Relaxed structures from a DFT study of one Nb atom on free-standing monolayer 1H-MoS2 with O in place of one S of the upper face

They can include metastable forms and reference structures, such as a clean host or a free molecule. Learned potentials proposed many of the starting structures, and made any amorphous part.

A slab (Mo27NbOS53, net moment 1 μB), relaxed in r2SCAN+rVV10:
82
Lattice="14.2758 8.2421 0 -14.2758 8.2421 0 0 0 17" pbc="T T F"
S -1.594 2.725 6.647
S 1.592 2.725 6.647
S -6.359 5.483 6.64
S -3.188 5.486 6.615
S -0.001 5.492 6.6
S 3.186 5.487 6.615
S 6.357 5.483 6.64
S -4.795 8.228 6.62
S -1.602 8.233 6.59
S 1.6 8.233 6.59
S 4.793 8.228 6.62
S -6.364 10.98 6.638
S -3.221 10.958 6.594
S -0.001 10.977 6.582
S 3.219 10.958 6.594
S 6.362 10.98 6.638
S -1.695 13.691 6.565
S 1.692 13.691 6.565
S -9.51 5.501 6.653
S 9.507 5.501 6.653
S -7.965 8.242 6.659
S 7.963 8.242 6.66
S -11.143 8.262 6.696
S 11.141 8.262 6.696
S -9.52 10.97 6.654
S 9.518 10.97 6.654
S -0.001 16.406 6.748
Mo -0.001 9.146 8.135
Mo -1.635 11.867 8.133
Mo 1.633 11.867 8.133
Mo -0.001 14.382 8.051
Mo -3.177 3.676 8.193
Mo -0.001 3.684 8.178
Mo 3.175 3.676 8.193
Mo -11.095 6.406 8.22
Mo -7.93 6.406 8.209
Mo -4.768 6.404 8.181
Mo -1.59 6.412 8.155
Mo 1.589 6.412 8.155
Mo 4.766 6.405 8.181
Mo 7.928 6.406 8.209
Mo 11.093 6.406 8.22
Mo -3.192 9.138 8.158
Mo 3.19 9.139 8.158
Mo -9.538 9.159 8.234
Mo -6.361 9.151 8.197
Mo 6.359 9.151 8.197
Mo 9.536 9.158 8.234
Mo -7.936 11.898 8.203
Mo -4.772 11.888 8.187
Mo 4.77 11.889 8.187
Mo 7.934 11.898 8.203
Mo -1.555 0.965 8.253
Mo 1.553 0.965 8.253
O -0.001 0.6 9.666
S -3.169 5.516 9.731
S -0.001 5.521 9.719
S 3.167 5.516 9.732
S -4.761 8.233 9.735
S -1.583 8.243 9.702
S 1.581 8.243 9.702
S 4.759 8.233 9.735
S -3.183 10.952 9.722
S -0.001 10.973 9.673
S 3.181 10.952 9.722
S -4.752 2.761 9.768
S -1.597 2.821 9.76
S 1.595 2.821 9.76
S 4.75 2.761 9.768
S -6.337 5.491 9.756
S 6.335 5.491 9.756
S -11.157 8.246 9.799
S -7.935 8.238 9.77
S 7.934 8.238 9.77
S 11.155 8.246 9.799
S -6.348 10.98 9.755
S 6.346 10.98 9.755
S -4.778 13.714 9.758
S -1.647 13.672 9.792
S 1.644 13.673 9.792
S 4.776 13.715 9.758
Nb -0.003 15.381 10.435

A slab (Mo27NbOS53, net moment 3 μB), relaxed in r2SCAN+rVV10:
82
Lattice="14.2758 8.2421 0 -14.2758 8.2421 0 0 0 17" pbc="T T F"
S 14.273 8.241 6.143
S -1.597 2.729 6.28
S 1.595 2.738 6.265
S 4.767 2.753 6.298
S -6.344 5.495 6.303
S -3.175 5.485 6.306
S -0.002 5.499 6.285
S 3.174 5.491 6.299
S 6.35 5.499 6.323
S -7.934 8.247 6.299
S -4.757 8.244 6.316
S -1.592 8.244 6.311
S 1.586 8.244 6.304
S 4.76 8.243 6.316
S 7.933 8.243 6.33
S -11.107 8.255 6.265
S -6.339 10.993 6.323
S -3.171 10.992 6.331
S -0.008 10.989 6.312
S 3.162 10.993 6.306
S 6.343 10.985 6.311
S 9.512 10.983 6.312
S 1.565 13.738 6.28
S 4.761 13.734 6.285
S 9.534 5.505 6.378
S 11.106 8.229 6.354
S -1.597 13.747 6.354
Mo -1.493 0.892 7.809
Mo 1.529 0.883 7.781
Mo 3.165 3.647 7.846
Mo 0.004 3.652 7.824
Mo -11.112 6.42 7.824
Mo -9.535 9.16 7.846
Mo 0.025 14.746 7.809
Mo -3.166 3.649 7.86
Mo -6.349 3.669 7.865
Mo 6.34 3.661 7.875
Mo -7.94 6.413 7.851
Mo -4.759 6.405 7.864
Mo -1.585 6.401 7.856
Mo 1.583 6.403 7.851
Mo 4.747 6.406 7.869
Mo 7.912 6.425 7.895
Mo 11.117 6.419 7.918
Mo -6.355 9.152 7.869
Mo -3.171 9.154 7.88
Mo 0.003 9.152 7.865
Mo 3.167 9.161 7.864
Mo 6.341 9.162 7.88
Mo 9.509 9.174 7.883
Mo -4.756 11.883 7.895
Mo -1.576 11.891 7.883
Mo 1.577 11.919 7.86
Mo 4.751 11.912 7.856
O 0.027 0.016 8.88
S -1.541 2.715 9.391
S 1.559 2.689 9.376
S 4.738 2.736 9.412
S -4.76 2.77 9.427
S -9.537 5.51 9.399
S -6.355 5.502 9.416
S -3.165 5.481 9.416
S 0.003 5.471 9.399
S 3.155 5.474 9.412
S 6.315 5.49 9.436
S -11.168 8.249 9.376
S -7.958 8.238 9.411
S -4.765 8.232 9.425
S -1.58 8.226 9.422
S 1.587 8.23 9.416
S 4.746 8.242 9.426
S 7.928 8.259 9.446
S -6.364 10.967 9.436
S -3.16 10.979 9.446
S 0.018 10.979 9.427
S 3.164 11.004 9.416
S 6.334 11.004 9.422
S 1.581 13.793 9.391
S 9.43 5.445 9.544
S 11.179 8.371 9.509
S -1.437 13.739 9.509
Nb 11.136 6.43 10.857

A slab (Mo27NbOS53, net moment 3 μB), relaxed in r2SCAN+rVV10:
82
Lattice="14.2758 8.2421 0 -14.2758 8.2421 0 0 0 17" pbc="T T F"
S -0.001 16.464 6.142
S -6.342 5.476 6.31
S -3.172 5.469 6.33
S 3.17 5.469 6.33
S 6.34 5.476 6.31
S -11.116 8.238 6.279
S -7.94 8.226 6.304
S -4.759 8.217 6.315
S -1.588 8.211 6.322
S 1.586 8.212 6.322
S 4.757 8.217 6.315
S 7.938 8.226 6.304
S 11.113 8.238 6.279
S -9.522 10.974 6.311
S -6.346 10.965 6.302
S -3.168 10.967 6.298
S -0.001 10.956 6.297
S 3.166 10.967 6.298
S 6.344 10.965 6.302
S 9.52 10.974 6.311
S -4.764 13.714 6.283
S -1.575 13.71 6.263
S 1.572 13.71 6.263
S 4.762 13.713 6.283
S -1.573 2.728 6.353
S 1.571 2.728 6.353
S -0.001 5.453 6.377
Mo -12.759 9.066 7.808
Mo 12.756 9.066 7.808
Mo -1.577 11.897 7.845
Mo 1.575 11.897 7.845
Mo -3.161 14.632 7.822
Mo 3.159 14.632 7.822
Mo -0.001 14.695 7.78
Mo -3.191 3.639 7.882
Mo -0.001 3.626 7.918
Mo 3.189 3.638 7.882
Mo -7.942 6.391 7.855
Mo -4.765 6.389 7.879
Mo -1.608 6.396 7.894
Mo 1.606 6.396 7.894
Mo 4.762 6.389 7.879
Mo 7.939 6.391 7.855
Mo -9.534 9.137 7.859
Mo -6.351 9.138 7.863
Mo -3.174 9.147 7.868
Mo -0.001 9.14 7.874
Mo 3.172 9.147 7.868
Mo 6.349 9.138 7.863
Mo 9.532 9.137 7.859
Mo -7.925 11.882 7.864
Mo -4.754 11.889 7.85
Mo 4.751 11.888 7.85
Mo 7.923 11.882 7.864
O -0.001 16.429 8.879
S -6.364 5.474 9.421
S -3.189 5.466 9.445
S 3.187 5.466 9.445
S 6.361 5.474 9.421
S -11.155 8.196 9.39
S -7.948 8.219 9.414
S -4.766 8.23 9.424
S -1.598 8.247 9.435
S 1.595 8.247 9.435
S 4.764 8.23 9.424
S 7.946 8.219 9.414
S 11.153 8.196 9.39
S -9.499 10.956 9.426
S -6.335 10.972 9.415
S -3.163 10.992 9.41
S -0.001 10.99 9.411
S 3.161 10.992 9.41
S 6.332 10.972 9.415
S 9.497 10.956 9.426
S -4.737 13.723 9.398
S 4.735 13.723 9.398
S -1.55 13.766 9.375
S 1.548 13.766 9.375
S -1.66 2.595 9.508
S 1.658 2.595 9.508
S -0.001 5.572 9.544
Nb -0.001 3.602 10.858

A slab (Mo27NbOS53, net moment 3 μB), relaxed in r2SCAN+rVV10:
82
Lattice="14.2758 8.2421 0 -14.2758 8.2421 0 0 0 17" pbc="T T F"
Nb -1.651 0.953 6.155
S -14.163 8.176 7.37
S -1.595 2.866 7.554
S 10.996 8.19 7.554
S 1.619 2.75 7.652
S -4.788 2.764 7.686
S -9.512 5.491 7.708
S -6.353 5.506 7.724
S -3.188 5.521 7.708
S 0.011 5.529 7.693
S 3.178 5.5 7.72
S 6.337 5.493 7.726
S -7.929 8.245 7.725
S -4.764 8.249 7.735
S -1.589 8.248 7.726
S 1.589 8.249 7.73
S 4.749 8.242 7.735
S 7.9 8.242 7.708
S -11.077 8.252 7.668
S -9.503 10.993 7.713
S -6.35 10.982 7.73
S -3.175 10.981 7.72
S 0.004 10.974 7.713
S 3.17 10.985 7.725
S 6.33 10.99 7.724
S -4.783 13.709 7.693
S -1.572 13.706 7.652
S 1.59 13.708 7.668
Mo -1.515 0.875 9.088
Mo -3.191 3.66 9.233
Mo 0.023 3.657 9.205
Mo -11.121 6.42 9.23
Mo -12.738 9.128 9.154
Mo 9.51 9.174 9.233
Mo -3.156 14.635 9.205
Mo 0.001 14.709 9.154
Mo 3.17 3.649 9.254
Mo -6.353 3.667 9.269
Mo 6.344 3.663 9.284
Mo -7.942 6.415 9.279
Mo -4.762 6.414 9.283
Mo -1.586 6.405 9.265
Mo 1.586 6.409 9.275
Mo 4.755 6.408 9.287
Mo 7.935 6.412 9.265
Mo -9.53 9.161 9.265
Mo -6.352 9.159 9.291
Mo -3.172 9.161 9.287
Mo -0.001 9.158 9.284
Mo 3.168 9.162 9.291
Mo 6.34 9.158 9.283
Mo -4.758 11.905 9.274
Mo -1.576 11.913 9.254
Mo 1.577 11.914 9.265
Mo 4.748 11.912 9.279
O -0.011 0.006 10.171
S -1.554 2.653 10.701
S 11.201 8.261 10.701
S -4.746 2.74 10.805
S 1.548 2.677 10.764
S 4.741 2.741 10.827
S -9.552 5.514 10.82
S -6.353 5.493 10.835
S -3.165 5.467 10.819
S -0.002 5.454 10.806
S 3.161 5.471 10.83
S 6.354 5.499 10.836
S 9.55 5.516 10.806
S -7.957 8.244 10.838
S -4.759 8.242 10.845
S -1.586 8.23 10.836
S 1.581 8.236 10.842
S 4.758 8.242 10.845
S 7.958 8.249 10.819
S -11.188 8.252 10.777
S -6.343 10.996 10.842
S -3.158 11.01 10.83
S -0.004 11.007 10.827
S 3.157 11.01 10.838
S 6.341 10.996 10.835
S -1.545 13.803 10.764
S 1.535 13.804 10.777

A slab (Mo27NbOS53, net moment 1 μB), relaxed in r2SCAN+rVV10:
82
Lattice="14.2758 8.2421 0 -14.2758 8.2421 0 0 0 17" pbc="T T F"
Nb -0.002 1.665 6.366
S 0 15.973 6.726
S -1.756 2.807 7.308
S 1.752 2.805 7.31
S -11.077 8.265 7.417
S 11.075 8.266 7.417
S -1.613 13.644 7.4
S 1.611 13.644 7.401
S -9.496 5.483 7.466
S -6.355 5.51 7.512
S -3.205 5.546 7.489
S -0.002 5.507 7.479
S 3.203 5.547 7.488
S 6.353 5.51 7.511
S 9.494 5.484 7.465
S -1.594 8.25 7.508
S 1.592 8.25 7.507
S -7.926 8.253 7.499
S -4.77 8.257 7.522
S 4.768 8.258 7.522
S 7.923 8.254 7.499
S -9.471 11.012 7.49
S -6.343 10.993 7.511
S -3.182 10.971 7.499
S -0.001 10.954 7.485
S 3.18 10.971 7.5
S 6.341 10.993 7.511
S 9.47 11.013 7.491
Mo -0.001 14.675 8.835
Mo -1.543 0.966 8.866
Mo 1.542 0.966 8.867
Mo -0.001 3.596 8.953
Mo -3.201 3.702 9.027
Mo 3.199 3.702 9.024
Mo -1.599 6.412 9.047
Mo 1.596 6.412 9.046
Mo -9.534 9.168 9.028
Mo 9.531 9.169 9.028
Mo -1.579 11.898 9.028
Mo 1.576 11.898 9.028
Mo 3.148 14.65 8.96
Mo -3.15 14.65 8.959
Mo -6.359 3.677 9.067
Mo 6.357 3.677 9.067
Mo -7.948 6.423 9.054
Mo -4.772 6.426 9.072
Mo 4.77 6.426 9.072
Mo 7.946 6.423 9.053
Mo -6.356 9.169 9.074
Mo -3.175 9.162 9.073
Mo -0.001 9.152 9.063
Mo 3.173 9.162 9.073
Mo 6.353 9.17 9.074
Mo -4.751 11.914 9.053
Mo 4.749 11.914 9.054
O -0.001 0.043 9.786
S -1.566 2.686 10.494
S 1.565 2.686 10.493
S -11.218 8.238 10.503
S 11.216 8.238 10.502
S -1.523 13.818 10.5
S 1.52 13.818 10.501
S -4.746 2.747 10.599
S 4.743 2.748 10.598
S -0.001 5.422 10.55
S -6.368 5.51 10.624
S -3.169 5.498 10.614
S 3.167 5.497 10.613
S 6.366 5.51 10.624
S 9.574 5.527 10.577
S -1.584 8.23 10.621
S 1.582 8.23 10.62
S -7.973 8.255 10.612
S -4.769 8.255 10.634
S 4.766 8.255 10.633
S 7.971 8.254 10.612
S -6.335 11.008 10.625
S -3.157 11.015 10.614
S -0.001 11.004 10.604
S 3.155 11.014 10.614
S 6.333 11.007 10.625
S 4.699 13.769 10.577

A slab (Mo27NbOS53, net moment 3 μB), relaxed in r2SCAN+rVV10:
82
Lattice="14.2758 8.2421 0 -14.2758 8.2421 0 0 0 17" pbc="T T F"
S -0.001 0.019 6.024
S -11.053 8.209 6.036
S 11.051 8.209 6.036
S -4.76 2.76 6.109
S -1.596 2.799 6.059
S 1.594 2.799 6.059
S 4.758 2.76 6.109
S -6.339 5.5 6.119
S -3.18 5.497 6.126
S -0.001 5.514 6.112
S 3.178 5.497 6.126
S 6.337 5.5 6.119
S -7.917 8.244 6.109
S -4.753 8.249 6.128
S 4.751 8.249 6.128
S 7.915 8.244 6.109
S -1.587 8.252 6.129
S 1.585 8.252 6.129
S -6.346 10.99 6.119
S -3.166 10.999 6.121
S -0.001 11 6.122
S 3.164 10.999 6.121
S 6.344 10.99 6.119
S -4.771 13.727 6.102
S 4.769 13.727 6.102
S -1.567 13.753 6.09
S 1.565 13.753 6.09
Mo -12.657 9.162 7.528
Mo 12.656 9.162 7.528
Mo -0.001 3.662 7.635
Mo -11.108 6.416 7.635
Mo 11.106 6.416 7.635
Mo -9.52 9.157 7.646
Mo 9.518 9.157 7.646
Mo -0.001 14.734 7.63
Mo -6.345 3.666 7.674
Mo -3.176 3.654 7.671
Mo 3.175 3.654 7.67
Mo 6.343 3.666 7.674
Mo -7.932 6.413 7.667
Mo -4.759 6.415 7.684
Mo -1.588 6.412 7.679
Mo 1.586 6.412 7.679
Mo 4.758 6.415 7.684
Mo 7.93 6.413 7.666
Mo -6.346 9.161 7.678
Mo -3.17 9.17 7.684
Mo -0.001 9.17 7.683
Mo 3.168 9.17 7.684
Mo 6.345 9.161 7.678
Mo -4.759 11.91 7.672
Mo -1.578 11.933 7.669
Mo 1.576 11.933 7.669
Mo 4.757 11.91 7.671
S -1.547 2.69 9.228
S 1.546 2.69 9.227
S -9.533 5.506 9.212
S -6.352 5.498 9.232
S -3.174 5.487 9.231
S -0.001 5.479 9.218
S 3.172 5.487 9.231
S 6.35 5.498 9.232
S 9.531 5.506 9.212
S -11.158 8.238 9.172
S -7.948 8.245 9.222
S -1.586 8.248 9.239
S 1.584 8.248 9.239
S 7.946 8.245 9.222
S 11.156 8.238 9.172
S -4.76 8.252 9.238
S 4.758 8.252 9.238
S -9.515 10.977 9.219
S -6.344 10.995 9.231
S -3.164 11.015 9.232
S -0.001 11.017 9.232
S 3.162 11.015 9.232
S 6.343 10.995 9.231
S 9.514 10.977 9.219
S -1.559 13.811 9.198
S 1.557 13.811 9.198
Nb 0 0.683 9.734
O -0.002 15.995 10.976

A slab (Mo27NbOS53, net moment 3 μB), relaxed in r2SCAN+rVV10:
82
Lattice="14.2758 8.2421 0 -14.2758 8.2421 0 0 0 17" pbc="T T F"
S -0.001 15.622 6.15
Nb -0.001 0.89 7.521
S -1.678 13.641 7.527
S 1.676 13.641 7.527
S -1.604 2.804 7.57
S 1.602 2.804 7.57
S -10.958 8.292 7.631
S 10.956 8.292 7.631
S -9.463 5.487 7.665
S -6.335 5.5 7.717
S -3.196 5.513 7.705
S -0.001 5.535 7.68
S 3.194 5.513 7.705
S 6.332 5.5 7.716
S 9.46 5.487 7.665
S -7.871 8.246 7.714
S -4.748 8.248 7.719
S -1.591 8.241 7.699
S 1.589 8.241 7.699
S 4.745 8.249 7.719
S 7.869 8.247 7.714
S -9.468 10.989 7.724
S -6.346 10.986 7.712
S -3.193 10.966 7.673
S -0.001 10.955 7.652
S 3.19 10.967 7.673
S 6.344 10.986 7.712
S 9.466 10.989 7.725
Mo -0.001 14.657 8.841
Mo -11.092 6.428 9.149
Mo 11.09 6.428 9.149
Mo -3.195 3.673 9.243
Mo -0.001 3.699 9.201
Mo 3.193 3.673 9.243
Mo -0.001 9.16 9.245
Mo -12.384 9.256 9.229
Mo 12.382 9.256 9.229
Mo -4.754 11.908 9.24
Mo -1.589 11.917 9.181
Mo 1.586 11.917 9.181
Mo 4.752 11.908 9.24
Mo -6.363 3.674 9.277
Mo 6.361 3.674 9.277
Mo -7.913 6.419 9.264
Mo -4.758 6.422 9.276
Mo -1.59 6.412 9.255
Mo 1.588 6.412 9.254
Mo 4.755 6.422 9.276
Mo 7.91 6.419 9.264
Mo -9.436 9.141 9.284
Mo 9.434 9.141 9.284
Mo -6.315 9.163 9.284
Mo -3.16 9.167 9.263
Mo 3.158 9.168 9.263
Mo 6.313 9.163 9.284
O -0.001 0.115 9.495
S -1.472 13.874 10.598
S 1.47 13.874 10.597
S -4.773 2.754 10.824
S -1.583 2.769 10.791
S 1.581 2.769 10.791
S 4.77 2.754 10.823
S -6.348 5.503 10.835
S -3.176 5.485 10.818
S -0.001 5.484 10.797
S 3.174 5.485 10.818
S 6.346 5.503 10.835
S -11.051 8.156 10.845
S -1.575 8.248 10.815
S 1.573 8.248 10.815
S 11.048 8.156 10.846
S -4.728 8.254 10.837
S 4.726 8.254 10.837
S -6.316 11.01 10.828
S -3.138 11.034 10.791
S -0.001 11.037 10.759
S 3.136 11.034 10.791
S 6.314 11.009 10.828
S -4.715 13.75 10.765
S 4.713 13.75 10.765
S -7.882 8.229 10.85
S 7.88 8.229 10.85

A slab (Mo27NbOS53, net moment 3 μB), relaxed in r2SCAN+rVV10:
82
Lattice="14.2758 8.2421 0 -14.2758 8.2421 0 0 0 17" pbc="T T F"
S -0.004 15.851 5.781
Nb 0.001 0.763 7.443
S -1.556 2.692 8.032
S 1.555 2.693 8.034
S -9.528 5.505 8.072
S -6.351 5.503 8.072
S -3.175 5.489 8.071
S -0.001 5.49 8.07
S 3.173 5.489 8.072
S 6.349 5.503 8.072
S 9.526 5.505 8.072
S -11.166 8.251 8.085
S -7.953 8.252 8.078
S -4.76 8.254 8.073
S -1.588 8.252 8.07
S 1.585 8.252 8.07
S 4.758 8.254 8.073
S 7.951 8.252 8.078
S 11.163 8.251 8.084
S -9.513 10.984 8.074
S -6.344 10.996 8.074
S -3.16 11.017 8.071
S -0.001 11.013 8.065
S 3.158 11.017 8.07
S 6.342 10.996 8.074
S 9.511 10.984 8.074
S -1.553 13.8 8.055
S 1.551 13.8 8.055
Mo -3.169 3.641 9.618
Mo 3.167 3.641 9.619
Mo -6.343 3.668 9.628
Mo -0.001 3.651 9.628
Mo 6.341 3.668 9.628
Mo -11.125 6.427 9.623
Mo -7.94 6.418 9.63
Mo -4.759 6.414 9.624
Mo -1.586 6.408 9.621
Mo 1.584 6.408 9.621
Mo 4.756 6.414 9.624
Mo 7.938 6.418 9.63
Mo 11.123 6.427 9.623
Mo -9.544 9.164 9.639
Mo -6.353 9.164 9.628
Mo -3.169 9.176 9.625
Mo -0.001 9.174 9.623
Mo 3.167 9.176 9.625
Mo 6.351 9.164 9.628
Mo 9.541 9.164 9.639
Mo -4.754 11.918 9.626
Mo -1.568 11.948 9.622
Mo 1.565 11.948 9.622
Mo 4.751 11.918 9.626
Mo -0.001 14.82 9.561
Mo -12.743 9.119 9.679
Mo 12.74 9.119 9.678
O -0.001 0.024 10.724
S -1.56 2.736 11.202
S 1.557 2.737 11.202
S -4.746 2.755 11.185
S 4.744 2.755 11.185
S -9.534 5.503 11.18
S -6.347 5.503 11.182
S -3.172 5.479 11.173
S -0.001 5.49 11.176
S 3.17 5.48 11.174
S 6.345 5.503 11.183
S 9.532 5.503 11.18
S -11.126 8.215 11.219
S -7.943 8.25 11.186
S -1.586 8.249 11.177
S 1.584 8.249 11.176
S 7.941 8.25 11.186
S 11.124 8.215 11.219
S -4.756 8.251 11.179
S 4.754 8.252 11.179
S -6.343 10.997 11.183
S -3.155 11.019 11.178
S -0.001 11.018 11.177
S 3.153 11.019 11.178
S 6.342 10.997 11.183
S -1.525 13.822 11.159
S 1.523 13.822 11.159

A slab (Mo27NbOS53, net moment 1 μB), relaxed in r2SCAN+rVV10:
82
Lattice="14.2758 8.2421 0 -14.2758 8.2421 0 0 0 17" pbc="T T F"
S 0.009 0.103 6.421
S -1.62 2.769 6.605
S 1.623 2.799 6.57
S 4.784 2.769 6.638
S 0.004 5.529 6.632
S -11.067 8.247 6.583
S 1.6 13.687 6.617
S -6.355 5.472 6.683
S -3.185 5.488 6.666
S 3.193 5.532 6.657
S 6.362 5.521 6.695
S -7.922 8.233 6.655
S -4.77 8.229 6.667
S -1.577 8.25 6.674
S 11.102 8.187 6.74
S 1.598 8.27 6.693
S 4.766 8.271 6.715
S 7.943 8.252 6.727
S -6.337 10.999 6.681
S -3.176 10.992 6.709
S -0.013 10.997 6.729
S 3.142 11.005 6.73
S 6.336 10.985 6.718
S 9.505 10.963 6.7
S 4.76 13.721 6.671
S 9.546 5.51 6.756
S -1.599 13.718 6.764
Mo 0.057 14.835 8.014
Mo -1.5 0.94 8.119
Mo 1.588 0.941 8.067
Mo 0.008 3.668 8.147
Mo -3.165 3.655 8.223
Mo 3.179 3.675 8.181
Mo 6.342 3.668 8.228
Mo -11.122 6.433 8.182
Mo -7.943 6.411 8.228
Mo -4.768 6.398 8.228
Mo -1.587 6.404 8.212
Mo 1.59 6.414 8.216
Mo 4.76 6.421 8.247
Mo -3.186 9.127 8.229
Mo -9.524 9.17 8.183
Mo -6.356 9.153 8.224
Mo 7.927 6.418 8.279
Mo 0.001 9.15 8.258
Mo 3.169 9.17 8.274
Mo 6.351 9.165 8.282
Mo 9.54 9.152 8.262
Mo -4.777 11.892 8.271
Mo -1.601 11.854 8.312
Mo 1.547 11.933 8.283
Mo 4.745 11.92 8.263
Mo 7.932 11.901 8.26
Mo -3.151 14.6 8.364
O 0.071 0.083 9.19
S -1.527 2.725 9.723
S 1.574 2.713 9.687
S 0.003 5.466 9.746
S -11.163 8.28 9.698
S -4.73 2.746 9.81
S 4.738 2.746 9.753
S -9.558 5.535 9.781
S -6.355 5.502 9.796
S -3.166 5.484 9.775
S 3.162 5.479 9.771
S 6.326 5.486 9.808
S -4.78 8.22 9.782
S -1.596 8.211 9.789
S 1.584 8.22 9.807
S 4.756 8.241 9.825
S -7.961 8.252 9.767
S 7.959 8.253 9.838
S -3.224 10.894 9.815
S -6.376 10.969 9.8
S 0.003 10.963 9.843
S 3.154 11.02 9.827
S 6.339 11.007 9.825
S 1.453 13.908 9.754
S 9.461 5.474 9.851
S 11.371 8.215 9.93
S -1.929 13.382 10.201
Nb -0.709 15.265 10.58

A slab (Mo27NbOS53, net moment 3 μB), relaxed in r2SCAN+rVV10:
82
Lattice="14.2758 8.2421 0 -14.2758 8.2421 0 0 0 17" pbc="T T F"
S 0.006 0.192 6.757
S -1.613 2.97 6.871
S 1.579 3.016 6.85
S -1.896 13.586 6.927
S 1.832 13.629 6.917
S 5.01 13.562 6.931
S -6.269 5.434 7.035
S 6.239 5.446 7.037
S -3.186 5.555 7.017
S 3.155 5.574 7.012
S -0.023 5.662 6.977
S -11.183 8.181 6.996
S -7.973 8.177 7.028
S -4.814 8.221 7.037
S 4.783 8.234 7.04
S 7.96 8.173 7.05
S -1.625 8.307 7.027
S 1.586 8.312 7.024
S -9.575 10.95 7.011
S -6.466 10.897 7.035
S -3.288 10.936 7.043
S 6.442 10.887 7.035
S 9.556 10.929 7.028
S -0.033 11.03 7.017
S 3.239 10.951 7.031
S -5.036 13.574 6.955
S 11.18 8.149 7.057
Mo -1.505 1.263 8.447
Mo 1.496 1.321 8.424
Mo 1.317 15.375 8.402
Mo 3.128 3.725 8.546
Mo -0.018 3.83 8.505
Mo 3.54 14.367 8.538
Nb -1.239 15.236 8.504
Mo 6.244 3.606 8.593
Mo -3.152 3.713 8.558
Mo -7.858 6.327 8.59
Mo 7.815 6.321 8.605
Mo -4.751 6.404 8.598
Mo 4.716 6.416 8.598
Mo -1.605 6.483 8.572
Mo 1.565 6.487 8.568
Mo -9.578 9.111 8.553
Mo -6.422 9.091 8.599
Mo -3.245 9.142 8.597
Mo 6.393 9.093 8.607
Mo 9.573 9.097 8.581
Mo -0.02 9.21 8.579
Mo 3.202 9.157 8.592
Mo -4.923 11.817 8.602
Mo -1.677 11.843 8.577
Mo 4.887 11.818 8.589
Mo 7.999 11.841 8.597
Mo 1.61 11.865 8.552
Mo -3.574 14.378 8.578
O 0.043 0.228 9.504
S -11.3 8.168 9.982
S 11.29 8.173 10.025
S 4.651 2.687 10.12
S -1.541 2.879 10.136
S 1.52 2.902 10.132
S -3.158 5.522 10.14
S 3.124 5.531 10.136
S -0.019 5.597 10.119
S -8.017 8.183 10.136
S 7.985 8.18 10.15
S -1.609 8.291 10.141
S 1.574 8.296 10.137
S -3.265 10.947 10.144
S 9.595 10.929 10.133
S -0.018 11.042 10.123
S 3.207 10.98 10.128
S 1.703 13.72 10.069
S -6.277 5.435 10.159
S 6.231 5.437 10.166
S -4.812 8.219 10.164
S 4.769 8.233 10.163
S -6.476 10.898 10.167
S 6.436 10.901 10.166
S -5.006 13.585 10.243
S -1.822 13.632 10.187
S 4.953 13.588 10.221

A slab (Mo27NbOS53, net moment 3 μB), relaxed in r2SCAN+rVV10:
82
Lattice="14.2758 8.2421 0 -14.2758 8.2421 0 0 0 17" pbc="T T F"
S 0.019 0.582 6.399
S -1.872 13.399 6.616
S -1.655 3.066 6.741
S 11.164 8.155 6.795
S -4.781 2.764 6.883
S 1.653 2.905 6.869
S -3.221 5.62 6.95
S 0.002 5.635 6.93
S 7.915 8.177 6.917
S -4.923 13.599 6.893
S 6.295 5.419 7.011
S -6.362 5.508 7.003
S 3.182 5.506 6.999
S 4.762 8.208 6.991
S -4.823 8.266 7.046
S -1.608 8.298 7.021
S 1.596 8.266 7.016
S -6.419 10.921 7.049
S -3.242 10.898 7.02
S 6.337 10.955 6.986
S -11.136 8.111 7.101
S -8.004 8.224 7.085
S -9.54 10.907 7.052
S 0.066 10.976 7.061
S 3.16 10.995 7.088
S 4.767 13.676 7.059
S 1.409 13.848 7.524
Nb -0.79 15.226 7.597
Mo -1.592 1.243 8.194
Mo 1.451 1.081 8.371
Mo -3.197 3.746 8.434
Mo -0.024 3.772 8.413
Mo 9.558 9.125 8.385
Mo -3.303 14.481 8.355
Mo 3.153 3.668 8.55
Mo 1.587 6.43 8.546
Mo 7.914 6.358 8.516
Mo -1.604 6.452 8.529
Mo 6.382 9.109 8.517
Mo -1.599 11.825 8.51
Mo 7.952 11.873 8.506
Mo -7.92 6.367 8.609
Mo -4.781 6.429 8.565
Mo 4.758 6.386 8.564
Mo -9.609 9.105 8.631
Mo -6.403 9.131 8.634
Mo -3.215 9.145 8.605
Mo 0.002 9.147 8.596
Mo 3.209 9.116 8.58
Mo 4.816 11.846 8.615
Mo -7.977 11.858 8.607
Mo -4.82 11.868 8.566
Mo 1.617 11.801 8.745
Mo 3.334 14.486 8.77
O -0.155 0.321 9.349
Mo 0.825 15.071 9.51
S 11.249 8.232 9.787
S -1.4 13.89 9.794
S -1.603 2.818 9.959
S 1.476 2.779 10.023
S 8.034 8.224 10.018
S 9.574 10.923 9.985
S -6.299 5.429 10.116
S -3.179 5.495 10.074
S -0.02 5.507 10.061
S 3.155 5.487 10.115
S 6.344 5.481 10.121
S -1.601 8.225 10.138
S 1.601 8.216 10.135
S 4.821 8.203 10.112
S 6.44 10.906 10.103
S -3.186 11.01 10.126
S -4.756 13.726 10.091
S 4.679 2.713 10.157
S -11.442 8.188 10.166
S -8.001 8.203 10.182
S -4.792 8.222 10.169
S 3.271 10.849 10.193
S -0.063 10.945 10.181
S -6.381 10.974 10.17
S 4.943 13.617 10.248
S 1.987 13.38 10.601
